CaMgAg4Si2S8 (Amm2)

This crystal was derived from MgAg2SiS4 (I-42m; itself a constructed crystal) by replacing 50% of the Mg by Zn in an ordered pattern, then replacing Zn by Ca.

How was it computed?
VASP relaxed the cell in r2SCAN, with PBE PAW potentials (Mg, Si, S, Ca_sv, Ag), a 450 eV cutoff, Gaussian smearing of 0.1 eV. That geometry also served for the hybrid HSE06 (VASP). A copy was also relaxed with PBEsol (VASP).

Computing times, on virtual CPUs of a shared Intel Xeon server
Method | k-points | One run
r2SCAN (VASP) | 5×5×4 | not given
r2SCAN (GPAW) | 5×5×4 | 25 min on 8 CPUs
PBEsol (VASP) | 5×5×4 | not given
r2SCANh (VASP) | 3×3×2 | not given
HSE06 (VASP) | 6×6×4 | not given
One run is the wall time to compute the 16-atom cell from scratch, at fixed geometry with those k-points, plus any analysis of its bands, orbitals and charges, which differs between methods. HSE06 (VASP) takes its exact exchange from every second k-point along each axis.

The formation energy's elemental references include the S8 molecule.

What does the calculation predict?
Method | Band gap (eV) | Formation energy (eV/atom) | Volume per atom (Å³) | Harmonic-mean electron mass (m_e)
r2SCAN | 1.92 | −0.842 | 22.40 | 0.275
HSE06 | 2.61 | n/a | n/a | n/a
PBEsol | 1.47 | −0.724 | 21.75 | 0.235

In r2SCAN the gap is indirect; the valence edge is mainly S p and Ag d; the conduction edge is mainly S s and Ag s.

What is known of its stability?
At 0 K, the machine-learned potential PET-OMat-S finds no imaginary vibration in a supercell of 64 atoms.

Where are the atoms?
data_CaMgAg4Si2S8
_symmetry_space_group_name_H-M 'Amm2'
_symmetry_Int_Tables_number 38
_cell_length_a 8.133
_cell_length_b 8.013
_cell_length_c 11.002
_cell_angle_alpha 90
_cell_angle_beta 90
_cell_angle_gamma 90
loop_
_atom_site_label
_atom_site_fract_x
_atom_site_fract_y
_atom_site_fract_z
Ca1 0 0 0.9892
Mg1 0.5 0 0.5054
Si1 0 0 0.5134
Si2 0.5 0 0.9879
S1 0 0.2844 0.1247
S2 0.5 0.2165 0.1037
S3 0.2927 0 0.8728
S4 0.2198 0 0.403
Ag1 0.2589 0.231 0.2489

Ca has 4 S at 2.70 to 2.72 Å; Mg has 4 S at 2.52 to 2.54 Å; Si has 4 S at 2.11 to 2.16 Å.